Relaxed structures from a DFT study of gaseous TeMe(vinyl); name: methyl(vinyl)tellurium

They can include metastable forms and fragments. An ion may have rearranged or come apart. Learned potentials proposed many of the starting structures.

The neutral form of TeMe(vinyl) (3 C, 6 H and 1 Te atoms, singlet), relaxed in ωB97X-D3(BJ):
10
pbc="F F F"
Te -0.785 1.414 0.79
C -0.113 1.226 -1.212
H -0.652 0.421 -1.71
H -0.328 2.17 -1.712
H 0.959 1.04 -1.23
C 0.359 -1.421 0.63
C -0.217 -0.498 1.387
H 0.596 -1.259 -0.416
H 0.62 -2.391 1.043
H -0.44 -0.704 2.43

The cation of TeMe(vinyl) (3 C, 6 H and 1 Te atoms, charge +1, doublet), relaxed in ωB97X-D3(BJ):
10
pbc="F F F"
Te -0.307 -0.246 -1.283
C 1.648 0.523 -1.194
H 1.605 1.516 -0.747
H 2.252 -0.15 -0.585
H 2.035 0.575 -2.21
C -1.878 -0.614 1.174
C -0.69 -0.198 0.717
H -2.098 -0.594 2.238
H -2.664 -0.983 0.522
H 0.096 0.17 1.368

The anion of TeMe(vinyl) (3 C, 6 H and 1 Te atoms, charge -1, doublet), relaxed in ωB97X-D3(BJ):
10
pbc="F F F"
Te -1.129 -1.355 2.027
C 1.87 -0.821 -0.847
H 1.841 0.152 -1.319
H 1.142 -1.075 -0.083
H 2.631 -1.533 -1.142
C -1.329 0.823 -0.162
C -1.182 0.541 1.134
H -1.335 1.851 -0.524
H -1.446 0.036 -0.903
H -1.065 1.381 1.819
